Relaxed surfaces of NpPd7 (Fm-3m)

Miller indices refer to the conventional cell with roughly a = 7.9 Å. A slab's termination, or an adsorbate's site, needn't be the most stable one. Unless it was free, the lattice is the bulk crystal's, which may come from another functional.

A (111) slab (3 Np and 21 Pd atoms, net moment 8.5 μB), relaxed in PBEsol with the first 8 atoms held:
24
Lattice="5.6064 0 0 -2.8032 4.8553 0 0 0 26.744" pbc="T T F"
Pd 0 1.618 12.228
Pd 2.803 1.618 12.228
Pd -1.402 4.046 12.228
Pd 1.402 4.046 12.228
Pd 1.402 0.809 14.516
Pd 4.205 0.809 14.516
Np 0 3.237 14.516
Pd 2.803 3.237 14.516
Pd 1.405 0.811 7.688
Pd 4.201 0.811 7.688
Pd 0 3.237 7.748
Pd 2.803 3.233 7.688
Np 0 0 9.829
Pd 2.803 0.002 9.972
Pd 1.403 2.427 9.972
Pd 4.203 2.427 9.972
Pd 0 0 16.789
Pd 2.803 0.011 16.808
Pd 1.411 2.422 16.808
Pd 4.195 2.422 16.808
Pd 0 1.613 19.046
Pd -1.406 4.049 19.046
Pd 1.406 4.049 19.046
Np 2.803 1.618 19.198

A (110) slab (4 Np and 28 Pd atoms, net moment 11 μB), relaxed in PBEsol:
32
Lattice="5.6064 0 0 0 7.9286 0 0 0 26.5128" pbc="T T F"
Pd 1.424 1.988 7.864
Pd 4.182 1.988 7.864
Np 2.803 4.006 8.875
Pd 0 3.946 9.125
Pd 0 7.887 9.149
Pd 2.803 0.013 9.173
Pd 1.433 5.88 10.366
Pd 4.174 5.88 10.366
Pd 1.404 2.009 10.541
Pd 4.202 2.009 10.541
Np 0 0.012 11.818
Pd 0 3.982 11.878
Pd 2.803 3.98 11.879
Pd 2.803 7.918 11.871
Pd 1.389 5.965 13.209
Pd 4.217 5.965 13.209
Pd 1.414 2.001 13.304
Pd 4.193 2.001 13.304
Pd 0 0.016 14.634
Pd 2.803 0.018 14.635
Pd 0 3.954 14.642
Np 2.803 3.976 14.695
Pd 1.399 5.973 15.971
Pd 4.208 5.973 15.971
Pd 1.37 1.916 16.147
Pd 4.236 1.916 16.147
Pd 0 3.977 17.339
Pd 2.803 3.923 17.363
Pd 2.803 7.911 17.387
Np 0 0.041 17.638
Pd 1.379 5.952 18.649
Pd 4.227 5.952 18.649

A (100) slab (3 Np and 21 Pd atoms, net moment 8.5 μB), relaxed in PBEsol with the first 8 atoms held:
24
Lattice="5.6064 0 0 0 5.6064 0 0 0 25.2108" pbc="T T F"
Pd 0 0 11.614
Pd 2.803 0 11.614
Pd 0 2.803 11.614
Np 2.803 2.803 11.614
Pd 1.402 1.402 13.596
Pd 4.205 1.402 13.596
Pd 1.402 4.205 13.596
Pd 4.205 4.205 13.596
Np 0 0 7.557
Pd 2.803 0 7.707
Pd 0 2.803 7.707
Pd 2.803 2.803 7.747
Pd 1.389 1.389 9.632
Pd 4.217 1.389 9.632
Pd 1.389 4.217 9.632
Pd 4.217 4.217 9.632
Pd 2.803 0 15.538
Pd 0 2.803 15.538
Pd 2.803 2.803 15.543
Np 0 0 15.694
Pd 1.407 1.407 17.475
Pd 4.199 1.407 17.475
Pd 1.407 4.199 17.475
Pd 4.199 4.199 17.475

A (311) slab (5 Np and 35 Pd atoms, net moment 13.8 μB), relaxed in PBEsol with the first 12 atoms held:
40
Lattice="5.6064 0 0 -2.8032 9.2971 0 0 0 27.2529" pbc="T T F"
Pd 0 2.536 12.431
Pd 2.803 2.536 12.431
Pd -1.402 7.184 12.431
Pd 1.402 7.184 12.431
Pd 1.402 0.423 13.626
Pd 4.205 0.423 13.626
Np 0 5.071 13.626
Pd 2.803 5.071 13.626
Pd 1.402 2.958 14.822
Pd 4.205 2.958 14.822
Pd 0 7.607 14.822
Pd 2.803 7.607 14.822
Pd 0 1.676 7.892
Pd 2.803 1.839 7.851
Np 2.803 4.248 8.704
Pd 0 4.178 8.944
Pd -1.402 8.835 8.927
Pd 1.401 8.835 8.927
Pd 2.803 6.581 9.82
Pd 0 6.719 10.025
Pd 1.414 2.108 10.146
Pd 4.193 2.108 10.146
Pd 1.413 4.659 11.248
Pd 4.192 4.658 11.248
Np 2.803 9.235 11.179
Pd 0 9.273 11.271
Pd 0 0.805 15.98
Pd -1.416 5.516 16.011
Pd 1.417 5.516 16.011
Np 2.804 0.83 16.08
Pd 0 3.388 17.133
Pd 2.803 3.403 17.137
Pd -1.437 8.002 17.273
Pd 1.438 8.002 17.273
Pd 1.402 1.301 18.292
Pd 4.206 1.301 18.293
Pd 0 5.939 18.326
Np 2.804 5.958 18.552
Pd 1.42 3.893 19.411
Pd 4.187 3.893 19.411
